Relaxed structures from a DFT study of Sn on C's site at the intrinsic stacking fault on (111) in C (Fd-3m)

They can include metastable forms, forms that only their symmetry keeps from distorting, and reference structures, such as a clean host or a free molecule. Many lattices were held, and may come from another functional. Learned potentials proposed many of the starting structures, and made any amorphous part.

A periodic cell with the fault and a point defect at one site (263 C and 1 Sn atoms), relaxed in r2SCAN:
264
Lattice="7.5537 -4.3611 0 0 8.7223 0 0 0 22.6721" pbc="T T T"
C 3.777 -2.181 1.509
C 6.296 -2.181 1.51
C 0.001 0 1.509
C 2.518 0 1.509
C 5.036 0 1.509
C 1.26 2.18 1.509
C 3.778 2.18 1.51
C 6.296 2.18 1.509
C 0.001 4.36 1.509
C 2.519 4.36 1.509
C 5.037 4.361 1.509
C 1.26 6.541 1.51
C 5.036 -2.908 2.021
C 1.26 -0.727 2.021
C 3.777 -0.727 2.02
C 6.295 -0.727 2.021
C 0.001 1.453 2.021
C 2.519 1.453 2.021
C 5.037 1.454 2.021
C 1.26 3.633 2.02
C 3.778 3.634 2.021
C 6.296 3.634 2.02
C 0.001 5.814 2.021
C 2.519 5.814 2.021
C 5.036 -2.907 3.558
C 1.26 -0.728 3.558
C 3.777 -0.727 3.556
C 6.295 -0.727 3.558
C 0.001 1.454 3.558
C 2.519 1.454 3.558
C 5.038 1.454 3.558
C 1.26 3.633 3.556
C 3.779 3.635 3.558
C 6.297 3.634 3.556
C 0.001 5.813 3.558
C 2.519 5.813 3.558
C 6.295 -3.634 4.069
C 2.519 -1.455 4.069
C 5.034 -1.452 4.068
C 1.26 0.726 4.071
C 3.779 0.727 4.069
C 6.296 0.727 4.072
C 0 2.908 4.069
C 2.52 2.908 4.069
C 5.04 2.909 4.068
C 1.26 5.084 4.068
C 3.778 5.088 4.072
C 0.001 7.267 4.069
C 6.293 -3.633 5.605
C 5.032 -1.451 5.604
C 7.552 -1.452 5.605
C 1.26 0.727 5.608
C 3.781 0.728 5.605
C 6.296 0.727 5.612
C 2.522 2.909 5.605
C 5.042 2.91 5.604
C 1.26 5.082 5.604
C 3.778 5.088 5.612
C 0.001 7.265 5.605
C 2.519 7.265 5.605
C 3.777 -2.181 6.123
C 6.286 -2.175 6.11
C 2.523 -0.002 6.115
C 5.036 0.001 6.123
C 1.26 2.184 6.115
C 3.788 2.186 6.11
C 6.298 2.181 6.123
C 0.001 4.359 6.123
C 2.52 4.359 6.123
C 5.038 4.362 6.123
C 7.551 4.359 6.115
C 1.26 6.53 6.11
C 6.281 -2.172 7.638
C 2.526 -0.005 7.647
C 1.26 2.188 7.647
C 3.794 2.189 7.638
C 7.548 4.357 7.647
C 1.26 6.523 7.638
C 5.036 0.002 7.666
C 6.299 2.18 7.666
C 0 4.359 7.666
C 2.521 4.359 7.666
C 5.038 4.363 7.666
C 3.776 6.541 7.666
C 7.525 -2.89 8.131
C 2.55 1.471 8.131
C 1.26 7.96 8.131
C 5.033 -2.904 8.176
C 3.778 -0.727 8.181
C 6.291 -0.726 8.176
C 5.041 1.457 8.176
C 1.26 3.633 8.181
C 3.783 3.636 8.176
C 6.297 3.634 8.181
C 0.002 5.809 8.176
C 2.518 5.809 8.176
C 7.531 -2.894 9.643
C 2.543 1.467 9.643
C 1.26 7.968 9.643
C 5.033 -2.904 9.723
C 3.777 -0.727 9.733
C 6.291 -0.726 9.723
C 5.041 1.457 9.723
C 1.26 3.633 9.733
C 3.784 3.636 9.723
C 6.297 3.635 9.733
C 0.003 5.809 9.723
C 2.518 5.809 9.723
C 1.26 0.727 9.91
C 6.288 -3.626 10.242
C 7.544 -1.451 10.242
C 3.786 0.735 10.242
C 6.296 0.727 10.244
C 2.53 2.91 10.242
C 3.778 5.088 10.244
C 0.005 7.257 10.241
C 2.516 7.257 10.242
C 5.032 -1.451 10.25
C 5.043 2.91 10.25
C 1.26 5.081 10.25
C 5.022 -1.445 11.824
C 7.492 -1.402 11.841
Sn 1.261 0.726 11.799
C 6.296 0.726 11.819
C 3.855 0.755 11.84
C 7.542 2.826 11.84
C 5.053 2.916 11.824
C 2.582 2.959 11.84
C 1.261 5.07 11.824
C 3.778 5.088 11.819
C 6.22 5.117 11.84
C 2.533 7.188 11.84
C 6.263 -0.683 12.343
C 7.533 1.403 12.343
C 5.092 1.459 12.343
C 3.811 3.679 12.343
C 2.542 5.764 12.343
C 4.982 5.821 12.343
C 3.777 -0.726 12.358
C 1.26 3.633 12.358
C 6.297 3.635 12.358
C 7.28 -2.749 12.468
C 2.795 1.612 12.468
C 1.26 7.677 12.468
C 3.774 -0.725 13.928
C 6.285 -0.713 13.924
C 7.549 1.437 13.923
C 5.054 1.456 13.923
C 1.26 3.63 13.928
C 3.789 3.648 13.923
C 6.3 3.636 13.928
C 2.526 5.798 13.924
C 5.019 5.818 13.924
C 7.496 -2.874 13.965
C 2.577 1.487 13.965
C 1.26 7.928 13.965
C 5.031 -1.451 14.441
C 1.26 0.727 14.438
C 6.296 0.727 14.448
C 5.042 2.911 14.441
C 1.26 5.081 14.441
C 3.778 5.088 14.448
C 7.542 -1.437 14.465
C 3.799 0.729 14.465
C 2.531 2.924 14.465
C 7.546 2.888 14.465
C 6.275 5.09 14.465
C 2.528 7.249 14.465
C 5.036 -1.454 15.985
C 7.552 -1.444 15.993
C 1.26 0.727 15.977
C 3.788 0.724 15.993
C 6.296 0.727 15.989
C 2.522 2.917 15.993
C 5.037 2.908 15.985
C 7.547 2.899 15.993
C 1.26 5.087 15.985
C 3.778 5.088 15.989
C 6.285 5.086 15.993
C 2.526 7.261 15.993
C 3.781 -2.183 16.504
C 6.293 -2.179 16.5
C 2.522 -0.002 16.495
C 5.04 -0.002 16.504
C 1.26 2.184 16.495
C 3.78 2.182 16.5
C 6.293 2.178 16.504
C 0.001 4.365 16.504
C 2.519 4.365 16.504
C 5.033 4.359 16.504
C 7.552 4.359 16.495
C 1.26 6.539 16.5
C 3.78 -2.182 18.039
C 6.295 -2.18 18.037
C 0.001 0 18.034
C 2.519 0 18.034
C 5.038 -0.001 18.039
C 1.26 2.181 18.034
C 3.778 2.181 18.037
C 6.294 2.179 18.039
C 0.001 4.363 18.039
C 2.519 4.363 18.039
C 5.035 4.36 18.039
C 1.26 6.541 18.037
C 1.26 -0.727 18.546
C 3.778 -0.727 18.548
C 0.001 1.454 18.546
C 2.519 1.454 18.546
C 1.26 3.635 18.548
C 6.295 3.634 18.548
C 5.037 -2.908 18.55
C 6.296 -0.727 18.551
C 5.036 1.453 18.55
C 3.777 3.634 18.55
C 0 5.815 18.55
C 2.519 5.815 18.551
C 5.037 -2.908 20.086
C 1.26 -0.727 20.084
C 3.777 -0.727 20.085
C 6.296 -0.727 20.086
C 0.001 1.453 20.084
C 2.518 1.453 20.084
C 5.036 1.453 20.086
C 1.26 3.634 20.085
C 3.777 3.634 20.086
C 6.296 3.634 20.085
C 0.001 5.815 20.086
C 2.519 5.815 20.086
C 6.296 -3.634 20.597
C 2.518 -1.454 20.597
C 5.036 -1.454 20.597
C 1.26 0.727 20.595
C 3.777 0.727 20.597
C 6.295 0.727 20.597
C 0.001 2.907 20.597
C 2.518 2.907 20.597
C 5.036 2.907 20.597
C 1.26 5.088 20.597
C 3.778 5.088 20.597
C 0.001 7.269 20.597
C 6.296 -3.634 22.133
C 2.518 -1.454 22.133
C 5.036 -1.454 22.133
C 1.26 0.727 22.132
C 3.777 0.727 22.133
C 6.296 0.727 22.133
C 0.001 2.907 22.133
C 2.519 2.907 22.133
C 5.037 2.907 22.133
C 1.26 5.088 22.133
C 3.778 5.088 22.133
C 0.001 7.269 22.133
C 3.777 -2.181 22.645
C 6.295 -2.181 22.645
C 0.001 0 22.645
C 2.518 0 22.645
C 5.036 0 22.645
C 1.26 2.18 22.645
C 3.778 2.18 22.645
C 6.296 2.18 22.645
C 0.001 4.361 22.645
C 2.519 4.361 22.645
C 5.037 4.361 22.645
C 1.26 6.541 22.645

A periodic cell with the fault and a point defect at one site (263 C and 1 Sn atoms), relaxed in r2SCAN:
264
Lattice="7.5537 -4.3611 0 0 8.7223 0 0 0 22.6721" pbc="T T T"
C 3.777 -2.181 1.506
C 6.295 -2.181 1.507
C 0.001 0 1.506
C 2.518 0 1.506
C 5.036 0 1.506
C 1.259 2.18 1.506
C 3.777 2.18 1.507
C 6.296 2.18 1.506
C 0.001 4.361 1.506
C 2.519 4.361 1.506
C 5.037 4.361 1.506
C 1.26 6.542 1.507
C 5.036 -2.908 2.018
C 1.26 -0.727 2.019
C 3.776 -0.726 2.016
C 6.295 -0.727 2.018
C 0.001 1.453 2.019
C 2.518 1.453 2.019
C 5.037 1.454 2.018
C 1.26 3.633 2.016
C 3.778 3.634 2.018
C 6.297 3.635 2.016
C 0 5.814 2.018
C 2.519 5.814 2.018
C 5.035 -2.907 3.554
C 1.26 -0.727 3.556
C 3.776 -0.726 3.551
C 6.294 -0.726 3.554
C 0.001 1.454 3.556
C 2.518 1.454 3.556
C 5.038 1.454 3.554
C 1.26 3.632 3.551
C 3.779 3.635 3.554
C 6.297 3.635 3.551
C 0.001 5.814 3.554
C 2.519 5.814 3.554
C 6.295 -3.634 4.066
C 2.519 -1.454 4.066
C 5.031 -1.451 4.062
C 1.26 0.727 4.071
C 3.778 0.727 4.066
C 6.296 0.727 4.067
C 0.001 2.907 4.066
C 2.519 2.907 4.066
C 5.042 2.91 4.062
C 1.26 5.082 4.062
C 3.778 5.088 4.067
C 0.001 7.268 4.066
C 6.293 -3.632 5.602
C 7.551 -1.452 5.602
C 5.028 -1.448 5.594
C 1.26 0.727 5.613
C 3.78 0.73 5.602
C 6.295 0.727 5.606
C 2.522 2.909 5.602
C 5.045 2.913 5.594
C 1.26 5.078 5.594
C 3.778 5.088 5.606
C 0.002 7.265 5.602
C 2.518 7.265 5.602
C 6.277 -2.17 6.098
C 2.521 -0.001 6.121
C 5.034 0.003 6.117
C 1.26 2.183 6.121
C 3.796 2.191 6.098
C 6.299 2.181 6.117
C -0.001 4.358 6.117
C 2.52 4.358 6.117
C 5.039 4.364 6.117
C 7.553 4.36 6.121
C 1.26 6.521 6.098
C 3.774 6.542 6.117
C 6.266 -2.163 7.617
C 3.808 2.198 7.617
C 1.26 6.507 7.617
C 2.529 -0.005 7.662
C 5.036 0.006 7.659
C 7.55 -0.004 7.659
C 1.26 2.192 7.662
C 6.301 2.178 7.66
C 2.524 4.358 7.659
C 5.037 4.367 7.659
C 7.545 4.356 7.662
C 3.772 6.54 7.659
C 7.496 -2.874 8.134
C 2.577 1.488 8.134
C 1.26 7.928 8.134
C 3.78 -0.728 8.179
C 6.284 -0.717 8.171
C 7.552 1.439 8.171
C 5.051 1.459 8.171
C 1.26 3.637 8.179
C 3.79 3.644 8.171
C 6.293 3.633 8.179
C 2.521 5.8 8.171
C 5.022 5.821 8.171
C 7.284 -2.751 9.619
C 2.789 1.61 9.619
C 1.26 7.683 9.619
C 3.777 -0.726 9.725
C 6.262 -0.686 9.732
C 7.536 1.404 9.732
C 5.089 1.462 9.732
C 1.259 3.634 9.725
C 6.296 3.635 9.725
C 3.811 3.675 9.732
C 2.537 5.766 9.732
C 4.985 5.824 9.732
C 7.491 -1.402 10.237
C 6.295 0.727 10.248
C 3.854 0.756 10.237
C 7.541 2.827 10.237
C 2.582 2.959 10.237
C 3.778 5.088 10.248
C 6.219 5.117 10.237
C 2.531 7.188 10.237
C 5.021 -1.445 10.252
Sn 1.26 0.727 10.268
C 5.052 2.916 10.252
C 1.26 5.071 10.252
C 6.288 -3.627 11.836
C 5.032 -1.451 11.827
C 7.544 -1.451 11.836
C 3.785 0.735 11.836
C 6.295 0.727 11.827
C 2.529 2.91 11.836
C 5.04 2.91 11.827
C 1.259 5.084 11.827
C 3.777 5.088 11.827
C 0.004 7.259 11.836
C 2.516 7.259 11.836
C 1.259 0.727 12.148
C 3.778 -0.727 12.348
C 1.259 3.635 12.348
C 6.295 3.634 12.348
C 5.032 -2.906 12.355
C 7.534 -2.896 12.436
C 6.291 -0.724 12.355
C 2.538 1.465 12.436
C 5.041 1.456 12.355
C 3.781 3.637 12.355
C 0 5.81 12.355
C 2.519 5.81 12.355
C 1.26 7.973 12.436
C 5.031 -2.905 13.925
C 3.774 -0.725 13.924
C 6.291 -0.723 13.925
C 5.042 1.456 13.925
C 1.26 3.63 13.924
C 3.782 3.638 13.925
C 6.299 3.636 13.924
C 0 5.809 13.924
C 2.519 5.809 13.925
C 7.527 -2.892 13.975
C 2.546 1.469 13.975
C 1.26 7.964 13.975
C 5.033 -1.452 14.441
C 6.295 0.727 14.442
C 5.04 2.909 14.441
C 1.26 5.084 14.441
C 3.777 5.088 14.442
C 7.548 -1.445 14.459
C 1.26 0.727 14.477
C 3.788 0.728 14.459
C 2.525 2.916 14.459
C 7.55 2.898 14.459
C 6.285 5.089 14.459
C 2.523 7.259 14.459
C 5.036 -1.454 15.982
C 7.553 -1.447 15.991
C 1.26 0.727 15.998
C 3.784 0.724 15.991
C 6.295 0.727 15.983
C 2.52 2.915 15.991
C 5.037 2.908 15.983
C 7.549 2.903 15.991
C 1.259 5.087 15.982
C 3.777 5.088 15.983
C 6.288 5.086 15.991
C 2.524 7.264 15.991
C 3.78 -2.182 16.5
C 6.294 -2.18 16.498
C 2.522 -0.002 16.502
C 5.039 -0.001 16.5
C 1.26 2.184 16.502
C 3.779 2.182 16.498
C 6.293 2.179 16.5
C 0 4.364 16.5
C 2.519 4.364 16.5
C 5.034 4.36 16.5
C 7.551 4.359 16.502
C 1.26 6.54 16.498
C 3.779 -2.182 18.036
C 6.295 -2.18 18.035
C 2.52 -0.001 18.036
C 5.038 -0.001 18.036
C 1.26 2.182 18.036
C 3.778 2.181 18.035
C 6.294 2.18 18.036
C 0.001 4.363 18.036
C 2.518 4.363 18.036
C 5.035 4.36 18.036
C 7.553 4.36 18.036
C 1.259 6.541 18.035
C 5.037 -2.908 18.547
C 1.26 -0.727 18.546
C 3.779 -0.728 18.548
C 6.296 -0.727 18.547
C 0 1.454 18.546
C 2.519 1.454 18.546
C 5.036 1.453 18.547
C 1.26 3.636 18.548
C 3.777 3.634 18.548
C 6.294 3.634 18.548
C 0 5.815 18.547
C 2.519 5.815 18.547
C 5.037 -2.908 20.083
C 1.26 -0.727 20.083
C 3.778 -0.727 20.084
C 6.296 -0.727 20.083
C 0.001 1.454 20.083
C 2.519 1.454 20.083
C 5.036 1.453 20.083
C 1.26 3.635 20.084
C 3.777 3.634 20.084
C 6.295 3.634 20.084
C 0 5.815 20.083
C 2.519 5.815 20.083
C 6.295 -3.634 20.595
C 2.519 -1.454 20.595
C 5.037 -1.454 20.595
C 1.26 0.727 20.594
C 3.777 0.727 20.595
C 6.295 0.727 20.595
C 0.001 2.907 20.595
C 2.519 2.907 20.595
C 5.036 2.907 20.595
C 1.26 5.088 20.595
C 3.778 5.088 20.595
C 0.001 7.268 20.595
C 6.295 -3.634 22.131
C 2.518 -1.454 22.131
C 5.036 -1.454 22.131
C 1.259 0.727 22.13
C 3.777 0.727 22.131
C 6.295 0.727 22.13
C 0.001 2.907 22.131
C 2.518 2.907 22.131
C 5.036 2.907 22.131
C 1.26 5.088 22.131
C 3.778 5.088 22.13
C 0.001 7.269 22.131
C 3.777 -2.181 22.642
C 6.295 -2.181 22.643
C 0.001 0 22.642
C 2.518 0 22.642
C 5.036 0 22.642
C 1.26 2.18 22.642
C 3.777 2.18 22.643
C 6.295 2.18 22.642
C 0 4.361 22.642
C 2.519 4.361 22.642
C 5.036 4.361 22.642
C 1.26 6.542 22.643

A periodic cell with the fault and a point defect at one site (263 C and 1 Sn atoms), relaxed in r2SCAN:
264
Lattice="7.5537 -4.3611 0 0 8.7223 0 0 0 22.6721" pbc="T T T"
C 3.777 -2.182 1.501
C 6.294 -2.18 1.501
C 0.001 0 1.499
C 2.518 -0.001 1.502
C 5.036 0 1.5
C 1.259 2.181 1.502
C 3.778 2.181 1.502
C 6.296 2.181 1.501
C 0 4.362 1.501
C 2.518 4.36 1.5
C 5.037 4.362 1.501
C 1.259 6.541 1.501
C 5.036 -2.908 2.015
C 3.778 -0.728 2.012
C 6.293 -0.726 2.012
C -0.001 1.454 2.012
C 2.518 1.454 2.014
C 5.037 1.454 2.012
C 1.259 3.635 2.012
C 3.778 3.635 2.012
C 6.298 3.636 2.011
C 0.001 5.815 2.015
C 2.518 5.812 2.012
C 1.259 7.994 2.012
C 7.551 -2.906 3.548
C 3.778 -0.73 3.549
C 6.291 -0.725 3.547
C 5.039 1.455 3.549
C 1.257 3.636 3.549
C 3.78 3.636 3.548
C 6.299 3.636 3.547
C 2.518 5.81 3.547
C 1.259 7.992 3.549
C 5.036 -2.908 3.554
C 2.518 1.454 3.552
C 0 5.815 3.554
C 6.295 -3.634 4.065
C 5.036 -1.454 4.066
C 7.545 -1.448 4.054
C 1.256 0.725 4.059
C 3.781 0.725 4.059
C 6.295 0.727 4.066
C 2.518 2.912 4.059
C 5.046 2.913 4.054
C 1.259 5.088 4.065
C 3.778 5.087 4.065
C 0.001 7.268 4.066
C 2.518 7.258 4.054
C 6.294 -3.633 5.608
C 5.036 -1.455 5.608
C 7.54 -1.445 5.582
C 1.251 0.722 5.592
C 3.785 0.722 5.592
C 6.296 0.728 5.608
C 2.518 2.917 5.592
C 5.051 2.916 5.582
C 1.258 5.088 5.608
C 3.779 5.088 5.608
C 0.001 7.267 5.608
C 2.518 7.252 5.582
C 6.293 -2.18 6.119
C 2.518 -0.036 6.076
C 5.04 -0.002 6.122
C 7.552 0.001 6.119
C 1.228 2.199 6.076
C 3.808 2.199 6.076
C 6.297 2.182 6.119
C 2.518 4.365 6.122
C 5.038 4.362 6.119
C 7.55 4.359 6.121
C 1.259 6.539 6.119
C 3.777 6.539 6.119
C 2.518 -0.025 7.59
C 1.238 2.193 7.59
C 3.799 2.193 7.59
C 3.779 -2.18 7.669
C 6.295 -2.183 7.669
C 5.044 -0.005 7.67
C 6.295 2.179 7.669
C 0.002 4.362 7.669
C 2.518 4.37 7.67
C 5.034 4.362 7.669
C 7.546 4.357 7.67
C 1.258 6.543 7.669
C 2.518 1.454 7.852
C 5.036 -2.907 8.185
C 7.546 -2.916 8.183
C 3.789 -0.73 8.183
C 6.304 -0.732 8.191
C 5.044 1.445 8.183
C 1.263 3.646 8.183
C 3.774 3.646 8.183
C 6.286 3.629 8.191
C 0 5.815 8.185
C 2.518 5.825 8.191
C 1.247 7.993 8.183
C 5.036 -2.907 9.737
C 6.31 -0.735 9.742
Sn 2.518 1.454 9.736
C 6.28 3.626 9.742
C 0 5.815 9.737
C 2.518 5.832 9.742
C 7.479 -2.931 9.759
C 3.836 -0.78 9.759
C 5.111 1.43 9.759
C 1.243 3.712 9.759
C 3.794 3.712 9.759
C 1.201 7.942 9.759
C 2.518 -1.453 10.275
C 5.067 -1.498 10.258
C 6.349 0.722 10.258
C 0.001 2.908 10.275
C 5.036 2.907 10.275
C 7.523 2.863 10.258
C 1.236 5.137 10.258
C 3.8 5.137 10.258
C 6.241 5.083 10.258
C 0.981 0.566 10.388
C 4.055 0.566 10.388
C 2.518 3.229 10.388
C 5.047 -1.468 11.839
C 2.518 -1.45 11.844
C 6.313 0.725 11.839
C 0.004 2.906 11.844
C 5.033 2.906 11.844
C 7.543 2.893 11.839
C 1.253 5.104 11.839
C 3.784 5.104 11.839
C 6.278 5.086 11.839
C 1.199 0.692 11.882
C 3.838 0.692 11.882
C 2.518 2.977 11.882
C 5.036 -2.907 12.367
C 7.532 -2.909 12.385
C 3.789 -0.745 12.385
C 6.3 -0.73 12.36
C 2.518 1.454 12.361
C 5.057 1.452 12.385
C 6.29 3.632 12.36
C 1.25 3.654 12.385
C 3.786 3.654 12.385
C 0 5.815 12.367
C 2.518 5.821 12.36
C 1.247 7.978 12.385
C 5.036 -2.907 13.93
C 7.545 -2.904 13.936
C 3.779 -0.736 13.936
C 6.294 -0.726 13.927
C 2.518 1.454 13.922
C 5.046 1.457 13.936
C 1.252 3.641 13.936
C 3.784 3.641 13.936
C 6.296 3.635 13.927
C 0 5.815 13.93
C 2.518 5.814 13.926
C 1.257 7.986 13.936
C 5.038 -1.456 14.448
C 7.55 -1.451 14.45
C 1.257 0.726 14.443
C 3.779 0.726 14.443
C 6.298 0.727 14.448
C 2.518 2.91 14.443
C 5.04 2.91 14.45
C 7.552 2.905 14.448
C 1.258 5.09 14.448
C 3.778 5.09 14.448
C 6.292 5.088 14.448
C 2.518 7.264 14.45
C 5.038 -1.454 15.983
C 7.553 -1.453 15.983
C 1.259 0.727 15.979
C 3.777 0.727 15.979
C 6.296 0.726 15.983
C 2.518 2.907 15.979
C 5.037 2.908 15.983
C 7.553 2.907 15.983
C 1.259 5.09 15.983
C 3.777 5.09 15.983
C 6.294 5.087 15.983
C 2.518 7.267 15.983
C 3.778 -2.18 16.495
C 6.295 -2.181 16.495
C 0 0 16.493
C 2.518 0 16.492
C 5.037 0 16.493
C 1.259 2.181 16.492
C 3.777 2.181 16.492
C 6.295 2.18 16.495
C 0.001 4.361 16.495
C 2.518 4.362 16.493
C 5.036 4.361 16.495
C 1.259 6.542 16.495
C 3.778 -2.18 18.031
C 6.295 -2.181 18.031
C 0 0 18.029
C 2.518 0 18.029
C 5.036 0 18.029
C 1.259 2.18 18.029
C 3.777 2.18 18.029
C 6.295 2.18 18.03
C 0.001 4.361 18.03
C 2.518 4.361 18.029
C 5.036 4.361 18.03
C 1.259 6.542 18.031
C 5.036 -2.908 18.542
C 1.259 -0.727 18.541
C 3.777 -0.727 18.541
C 6.295 -0.727 18.542
C 0.001 1.453 18.541
C 2.518 1.453 18.541
C 5.036 1.454 18.541
C 1.259 3.634 18.541
C 3.777 3.634 18.541
C 6.295 3.634 18.542
C 0 5.815 18.542
C 2.518 5.815 18.542
C 5.036 -2.908 20.078
C 1.259 -0.727 20.078
C 3.777 -0.727 20.078
C 6.295 -0.727 20.078
C 0 1.454 20.078
C 2.518 1.453 20.077
C 5.036 1.454 20.078
C 1.259 3.634 20.078
C 3.777 3.634 20.078
C 6.295 3.634 20.078
C 0 5.815 20.078
C 2.518 5.815 20.078
C 6.295 -3.634 20.589
C 2.518 -1.454 20.589
C 5.036 -1.454 20.589
C 1.259 0.727 20.589
C 3.777 0.727 20.589
C 6.295 0.727 20.589
C 0 2.907 20.589
C 2.518 2.907 20.589
C 5.036 2.907 20.589
C 1.259 5.088 20.589
C 3.777 5.088 20.589
C 0 7.268 20.589
C 6.295 -3.634 22.125
C 2.518 -1.454 22.126
C 5.036 -1.454 22.125
C 1.26 0.727 22.125
C 3.777 0.727 22.125
C 6.295 0.727 22.125
C 0 2.907 22.125
C 2.518 2.907 22.125
C 5.036 2.907 22.125
C 1.259 5.088 22.125
C 3.777 5.088 22.125
C 0.001 7.268 22.125
C 3.777 -2.181 22.637
C 6.295 -2.181 22.637
C 0.001 0 22.636
C 2.518 0 22.637
C 5.036 0 22.636
C 1.259 2.18 22.637
C 3.777 2.181 22.637
C 6.296 2.181 22.637
C 0 4.361 22.637
C 2.518 4.36 22.636
C 5.037 4.361 22.637
C 1.259 6.541 22.637
